Relaxed surfaces of Ga5HfZnP7 (C222)

Miller indices refer to the conventional cell with roughly a = 5.5 Å, b = 39.1 Å, c = 5.5 Å. A slab's termination, or an adsorbate's site, needn't be the most stable one. Unless it was free, the lattice is the bulk crystal's, which may come from another functional.

A (101) slab (60 Ga, 12 Hf, 84 P and 12 Zn atoms), relaxed in r2SCAN with the first 56 atoms held:
168
Lattice="7.756 0 0 0 39.056 0 0 0 24.8355" pbc="T T F"
Ga 1.94 2.714 11.448
Ga 5.818 2.714 11.448
P 3.878 4.077 11.38
Ga 1.94 8.41 11.448
Ga 5.818 8.401 11.448
P 7.753 9.764 11.444
Zn 1.94 13.969 11.448
Hf 5.818 13.967 11.448
P 0.069 15.451 11.448
P 3.81 15.451 11.448
Ga 1.94 19.528 11.448
Ga 5.818 19.528 11.448
P 3.881 20.882 11.448
P 7.754 20.882 11.448
Zn 1.94 25.087 11.448
Hf 5.818 25.089 11.448
P 3.808 26.571 11.446
Ga 1.94 30.646 11.448
Ga 5.818 30.654 11.448
P 3.877 32.013 11.378
Ga 1.94 36.342 11.448
Ga 5.818 36.342 11.448
P 0.001 37.702 11.446
P 0.001 4.077 11.517
P 3.882 9.764 11.452
P 0.071 26.571 11.45
P 0.003 32.013 11.519
P 3.878 37.702 11.451
P 1.938 12.485 13.317
P 1.94 23.605 13.319
Ga 0.001 0 13.387
Ga 3.879 0 13.387
P 1.942 1.354 13.387
P 5.816 1.354 13.387
Zn 0.001 5.559 13.387
Hf 3.879 5.561 13.387
P 1.87 7.043 13.385
P 5.888 7.043 13.389
Ga 0.001 11.118 13.387
Ga 3.879 11.127 13.387
Ga 0.001 16.814 13.387
Ga 3.879 16.814 13.387
P 1.94 18.174 13.39
P 5.818 18.174 13.385
Ga 0.001 22.242 13.387
Ga 3.879 22.242 13.387
Ga 0.001 27.938 13.387
Ga 3.879 27.929 13.387
P 1.944 29.292 13.391
P 5.814 29.292 13.383
Zn 0.001 33.497 13.387
Hf 3.879 33.495 13.387
P 1.871 34.979 13.387
P 5.887 34.979 13.387
P 5.82 12.485 13.458
P 5.818 23.605 13.456
P 3.881 4.237 7.323
P 3.888 32.161 7.325
P 0.002 4.135 7.396
P 0.018 9.938 7.42
P 3.846 9.961 7.405
Hf 1.94 13.881 7.439
P 0.015 21.049 7.414
P 3.865 21.049 7.414
Hf 1.94 25 7.44
P 7.751 32.054 7.389
P 0 37.827 7.418
P 3.878 37.845 7.404
P 0.056 15.38 7.55
P 3.824 15.381 7.55
P 0.056 26.497 7.558
P 3.825 26.495 7.56
Ga 2.015 3.103 8.008
Ga 5.746 3.1 8.006
Ga 1.94 8.788 8.014
Ga 5.802 8.843 7.991
Zn 5.818 14.267 7.994
Ga 1.94 19.904 8
Ga 5.818 19.922 7.998
Zn 5.819 25.382 8.002
Ga 2.013 31.036 7.999
Ga 5.745 31.01 8.015
Ga 1.946 36.713 8.018
Ga 5.81 36.714 8.018
Zn 3.888 5.486 9.384
Hf 7.744 5.549 9.448
Zn 3.878 33.409 9.383
Hf 7.755 33.468 9.442
P 1.944 1.337 9.522
P 5.813 1.336 9.522
P 2.023 7.008 9.504
P 5.731 7.043 9.477
Ga 0.032 11.138 9.489
Ga 3.843 11.134 9.493
P 5.815 12.449 9.455
Ga 0.023 16.767 9.45
Ga 3.856 16.767 9.451
P 1.94 18.146 9.509
P 5.818 18.131 9.494
Ga 0.033 22.248 9.484
Ga 3.847 22.248 9.484
P 5.818 23.562 9.46
P 1.94 23.655 9.55
Ga 0.028 27.889 9.453
Ga 3.853 27.888 9.456
P 5.814 29.234 9.514
P 1.944 29.269 9.509
P 2.024 34.934 9.512
P 5.731 34.935 9.513
Ga 0.001 39.042 9.457
Ga 3.878 39.035 9.464
P 1.938 12.544 9.552
P 0 4.127 15.286
P 3.882 9.706 15.322
P 7.752 9.741 15.326
P 3.966 15.407 15.322
P 7.673 15.406 15.323
P 3.883 20.864 15.313
P 7.752 20.865 15.314
P 7.673 26.536 15.332
Ga 1.909 30.665 15.346
Ga 5.853 30.662 15.343
P 0.002 32.072 15.284
P 0.001 37.674 15.326
P 3.879 37.659 15.341
Ga 1.907 2.72 15.352
Ga 5.85 2.72 15.352
P 3.878 4.034 15.375
Ga 1.912 8.361 15.383
Ga 5.844 8.36 15.38
Hf 1.942 13.94 15.393
Ga 1.94 19.514 15.378
Ga 5.818 19.507 15.372
Hf 1.952 25.077 15.387
P 3.965 26.571 15.359
P 3.881 31.977 15.381
Ga 1.917 36.294 15.385
Ga 5.84 36.295 15.385
Zn 5.818 13.881 15.453
Zn 5.808 25.014 15.452
Ga 0.001 0.376 16.836
Ga 3.879 0.394 16.837
Zn 3.878 5.854 16.834
Ga 3.951 11.482 16.82
Ga 7.684 11.508 16.836
Ga 3.887 17.186 16.818
Ga 7.751 17.185 16.818
Ga 3.951 22.628 16.829
Ga 7.682 22.631 16.828
Ga 0.001 28.316 16.821
Ga 3.895 28.371 16.845
Zn 3.879 33.795 16.842
P 1.885 6.969 17.278
P 5.872 6.967 17.276
P 1.885 34.908 17.285
P 5.873 34.909 17.285
P 1.926 1.521 17.421
P 5.831 1.521 17.421
Hf 0.001 5.472 17.395
P 1.946 12.526 17.447
P 1.941 18.299 17.418
P 5.819 18.317 17.432
P 1.939 23.663 17.44
P 1.923 29.466 17.416
P 5.85 29.489 17.431
Hf 0 33.409 17.397
P 5.809 12.633 17.511
P 5.815 23.765 17.513

A (170) slab (30 Ga, 6 Hf, 42 P and 6 Zn atoms), relaxed in r2SCAN with the first 28 atoms held:
84
Lattice="5.4851 0 0 0 27.3805 0 0 0 24.9408" pbc="T T F"
P 4.063 11.347 11.439
P 4.065 26.965 11.411
Zn 2.743 1.568 11.507
Ga 2.743 5.524 11.55
P 4.119 7.45 11.521
Ga 2.743 9.377 11.492
Zn 2.743 13.332 11.536
Ga 2.743 21.14 11.521
P 4.115 23.068 11.491
Ga 2.743 24.998 11.468
P 4.063 3.554 11.603
P 4.065 15.316 11.631
Ga 2.743 17.283 11.574
P 4.115 19.212 11.551
P 1.37 21.144 13.449
Ga 0 23.076 13.423
P 1.42 24.975 13.436
P 1.422 1.7 13.49
Ga 0 3.596 13.499
P 1.366 5.528 13.476
Ga 0 7.461 13.454
P 1.422 9.357 13.463
Hf 0 11.409 13.489
P 1.42 13.462 13.517
Ga 0 15.361 13.53
P 1.37 17.293 13.504
Ga 0 19.219 13.476
Hf 0 27.028 13.464
P 4.237 11.288 7.444
P 4.233 26.895 7.415
P 4.096 3.453 7.489
P 4.294 7.442 7.456
P 4.095 15.218 7.518
P 4.296 19.203 7.482
P 4.247 23.044 7.478
Ga 3.143 9.332 8.047
Ga 3.14 1.454 8.074
Zn 3.139 5.536 8.062
Ga 3.139 13.215 8.108
Zn 3.138 17.293 8.086
Ga 3.145 21.083 8.077
Ga 3.119 24.97 8.051
Ga 5.457 26.889 9.437
Hf 0.011 3.51 9.495
Ga 5.444 7.457 9.491
Ga 5.465 11.267 9.461
Hf 0.011 15.277 9.521
Ga 5.442 19.224 9.521
Ga 5.476 23.037 9.497
P 1.365 1.405 9.57
P 1.392 5.583 9.61
P 1.363 9.361 9.578
P 1.363 13.174 9.602
P 1.393 17.355 9.635
P 1.365 21.13 9.608
P 1.343 24.975 9.56
P 4.095 23.132 15.349
P 4.073 3.615 15.448
Ga 2.717 5.581 15.417
P 4.094 7.505 15.381
P 4.066 19.245 15.416
Ga 2.72 21.204 15.389
Ga 2.717 1.669 15.499
Zn 2.675 9.422 15.491
P 4.003 11.422 15.547
Ga 2.71 13.426 15.53
P 4.083 15.363 15.471
Ga 2.706 17.296 15.472
Zn 2.675 25.042 15.467
P 4.006 27.046 15.521
Ga 0.334 19.184 16.925
Ga 0.345 3.559 16.953
Ga 0.338 11.514 16.985
Ga 0.356 15.353 16.973
Ga 0.341 27.121 16.961
P 1.416 5.594 17.444
P 1.402 21.232 17.404
Hf 5.311 7.493 17.508
P 1.286 9.423 17.488
P 1.51 17.301 17.549
Hf 5.306 23.124 17.48
P 1.3 25.049 17.472
P 1.516 1.658 17.581
P 1.507 13.427 17.604

A (061) slab (30 Ga, 6 Hf, 42 P and 6 Zn atoms), relaxed in r2SCAN with the first 31 atoms held:
84
Lattice="5.4835 0 0 -2.7418 25.5365 0 0 0 27.5268" pbc="T T F"
Zn 0 1.846 11.638
P -1.419 25.397 11.585
P 1.322 3.832 11.694
Ga 0 5.789 11.902
P 1.373 7.711 12.073
Ga 0 9.632 12.25
P 1.373 11.552 12.428
Ga 0 13.474 12.599
P 1.322 15.431 12.806
Zn 0 17.417 12.863
P 1.323 19.402 12.916
Ga 0 21.358 13.128
P 1.371 23.28 13.295
Ga 0 25.202 13.475
P 4.161 1.562 13.604
Hf 2.742 3.612 13.737
P 4.161 5.662 13.866
Ga 2.742 7.556 13.999
P 4.111 9.481 14.173
Ga 2.742 11.399 14.348
P -1.373 13.317 14.522
Ga 2.742 15.241 14.696
P -1.322 17.136 14.829
Hf 2.742 19.186 14.959
P -1.323 21.235 15.092
Ga 2.742 23.132 15.22
P -1.371 25.054 15.401
Ga 0 1.44 15.567
P 1.323 3.395 15.779
Zn 0 5.381 15.832
P 1.322 7.366 15.889
P 1.169 0.193 7.675
P 1.491 4.214 7.729
P 1.504 8.036 8.075
Ga 0.428 2.223 8.285
P 1.554 11.858 8.373
Ga 0.379 6.067 8.509
P 1.35 15.809 8.713
Ga 0.407 9.934 8.823
P 1.485 19.709 8.932
Zn 0.398 13.702 9.13
P 1.551 23.477 9.255
Ga 0.389 17.747 9.464
Hf 0.033 25.504 9.472
P 4.08 2.126 9.735
Ga 2.724 4.039 9.734
Ga 0.363 21.57 9.697
P 4.083 5.954 10.009
Ga 2.734 7.884 10.083
P 4.107 9.782 10.348
Ga 2.703 11.684 10.398
P -1.35 13.542 10.666
Hf 2.755 15.621 10.706
P -1.387 17.717 10.954
Ga 2.715 19.634 10.952
P -1.406 21.539 11.229
Ga 2.707 23.501 11.3
Ga -0.001 9.299 16.063
P 1.316 11.277 16.284
Ga -0.043 13.216 16.479
P 1.344 15.131 16.637
Ga -0.036 17.054 16.837
P 1.262 19.038 17.009
Zn -0.078 21.021 17.107
P 1.36 22.917 17.137
Ga -0.03 24.813 17.323
P 4.077 1.222 17.497
Ga 2.721 3.151 17.694
P 4.11 5.093 17.81
Ga 3.03 11.429 17.81
Hf 2.665 7.132 17.986
P 4.003 9.279 17.995
Ga 3.095 15.097 18.142
Ga 3.078 18.871 18.441
P -1.202 13.143 18.597
P -1.225 16.931 18.92
Ga 0.35 1.103 18.995
P -1.431 20.877 19.122
Ga 0.39 4.822 19.278
Zn -0.023 8.176 19.267
Hf 2.539 22.757 19.279
P -1.31 24.602 19.354
P 1.554 2.898 19.777
P 1.423 6.743 20.129

A (041) slab (30 Ga, 6 Hf, 42 P and 6 Zn atoms), relaxed in r2SCAN with the first 40 atoms held:
84
Lattice="5.4835 0 0 -2.7418 22.3983 0 0 0 30.2088" pbc="T T F"
Ga 2.742 10.63 11.751
Ga 0 4.328 12.146
P 1.322 18.589 12.054
P -1.373 12.488 12.282
Zn 0 20.529 12.482
P 1.323 6.209 12.72
Ga 2.742 14.339 12.813
P 4.064 0.071 12.906
Zn 0 8.149 13.145
P -1.373 16.19 13.344
Ga 2.742 1.952 13.48
P 1.322 10.089 13.572
Ga 2.742 18.048 13.875
P 4.113 3.809 14.004
Ga 0 11.973 14.142
P -1.322 19.884 14.361
Ga 2.742 5.663 14.541
P 1.373 13.829 14.67
Hf 2.742 21.874 14.872
P 4.161 7.502 15.022
Ga 0 15.682 15.204
P 1.419 1.464 15.386
Hf 2.742 9.491 15.537
P 1.373 17.535 15.738
Ga 0 3.303 15.867
P -1.322 11.48 16.048
Ga 0 19.391 16.266
P 1.371 5.157 16.405
Ga 2.742 13.316 16.533
P 1.322 21.275 16.836
Ga 0 7.014 16.928
P -1.373 15.174 17.064
Zn 2.742 0.817 17.264
P 1.323 8.895 17.503
Ga 2.742 17.025 17.595
P 4.064 2.757 17.688
Zn 0 10.836 17.927
P -1.373 18.877 18.126
Ga 2.742 4.638 18.263
P 1.322 12.776 18.354
P 3.505 9.209 7.762
P 1.442 19.938 8.015
P -1.254 13.308 8.312
Ga 3.003 11.315 8.523
P 1.853 7.94 8.61
Zn 0.011 18.347 8.558
P 4.303 1.244 9.059
Ga 0.401 21.676 9.208
Ga -0.079 9.174 9.348
Ga 3.022 14.89 9.384
P -1.463 17.042 9.608
P 1.219 11.118 9.955
Hf 2.693 19.164 10.034
Ga 3.152 2.939 10.142
P 4.352 4.894 10.11
Ga -0.064 12.984 10.386
P -1.373 21.14 10.597
Hf 2.74 6.764 10.661
P 1.317 14.829 10.947
Ga -0.01 0.657 11.056
P 4.146 8.727 11.34
Ga 0.007 16.725 11.514
P 1.389 2.482 11.606
Ga 2.677 20.686 18.744
P 4.106 6.52 18.781
Ga 0.056 14.692 18.91
P 1.337 0.151 19.099
Ga 2.727 8.336 19.367
P 1.445 16.549 19.524
Hf 0.045 2.253 19.737
P 4.116 10.255 19.796
Ga 0.144 18.492 19.852
Ga 0.387 6.116 20.244
P 1.597 4.198 20.302
Hf 2.793 12.303 20.342
Ga 0.416 22.248 20.536
P 1.463 20.16 20.735
P -1.408 14.428 20.833
Ga -1.931 16.919 20.779
Ga 0.438 9.801 21.178
P 1.533 7.808 21.352
P 3.961 1.706 21.488
Zn 0.124 13.137 21.792
P 1.527 11.521 22.343

A (111) slab (30 Ga, 6 Hf, 42 P and 6 Zn atoms), relaxed in r2SCAN with the first 28 atoms held:
84
Lattice="7.756 0 0 1.9385 19.624 0 0 0 26.1764" pbc="T T F"
Ga 3.878 11.063 11.359
Ga 7.756 11.072 11.36
P 5.815 12.431 11.424
P 1.941 12.417 11.564
Ga 3.878 16.732 11.922
Ga 7.756 16.732 11.922
P 1.939 18.085 12.054
P 5.817 18.085 12.059
Ga 1.94 2.509 12.458
Ga 5.818 2.509 12.458
P 3.878 3.872 12.524
P 7.757 3.859 12.661
Ga 1.94 8.177 13.021
Ga 5.818 8.169 13.02
P 3.882 9.524 13.159
P 7.753 9.525 13.151
Zn 1.94 13.709 13.57
Hf 5.818 13.707 13.57
P 3.81 15.184 13.717
P 7.825 15.184 13.717
Ga 1.94 19.241 14.12
Ga 5.818 19.241 14.12
P 1.942 0.964 14.253
P 5.816 0.964 14.253
Zn 7.757 5.148 14.669
Hf 3.879 5.151 14.669
P 1.87 6.625 14.813
P 5.888 6.625 14.817
P 1.938 12.907 7.402
P 5.82 13.022 7.391
Ga 3.94 11.863 7.917
Ga 7.695 11.857 7.922
P 1.939 18.61 8.049
P 5.817 18.621 8.038
P 3.879 4.384 8.444
P 7.757 4.283 8.519
Ga 3.882 17.446 8.531
Ga 7.753 17.445 8.531
Ga 2.014 3.183 9.031
Ga 5.744 3.183 9.031
P 3.884 9.887 9.178
P 7.753 9.877 9.184
Ga 1.944 8.682 9.566
Ga 5.815 8.676 9.572
Zn 5.817 14.032 9.619
Hf 1.939 14.075 9.647
P 3.955 15.522 9.843
P 7.68 15.522 9.843
Ga 1.939 19.606 10.213
Ga 5.817 19.594 10.218
P 1.946 1.316 10.402
P 5.812 1.316 10.402
Zn 3.877 5.348 10.639
Hf 7.759 5.447 10.717
P 2.043 6.903 10.941
P 5.715 6.897 10.944
Ga 3.841 10.627 15.328
Ga 7.793 10.643 15.311
P 5.812 11.97 15.33
P 1.943 12.068 15.255
Ga 3.848 16.271 15.862
Ga 7.785 16.272 15.861
P 5.816 17.634 15.913
P 1.939 17.662 15.906
Ga 1.908 2.139 16.357
Ga 5.85 2.138 16.356
P 7.757 3.524 16.403
P 3.88 3.43 16.495
Ga 1.913 7.951 16.91
Ga 5.847 7.991 16.934
Zn 5.814 13.612 16.995
P 3.858 9.258 17.176
P 7.782 9.317 17.187
Hf 1.937 13.134 17.506
P 3.814 14.662 17.567
P 7.815 14.662 17.564
Ga 1.94 19.265 17.583
Ga 5.817 19.272 17.578
Zn 3.886 5.181 18.078
P 1.931 0.708 18.275
P 5.827 0.708 18.274
P 1.872 6.207 18.544
P 5.893 6.223 18.541
Hf 7.754 4.734 18.619
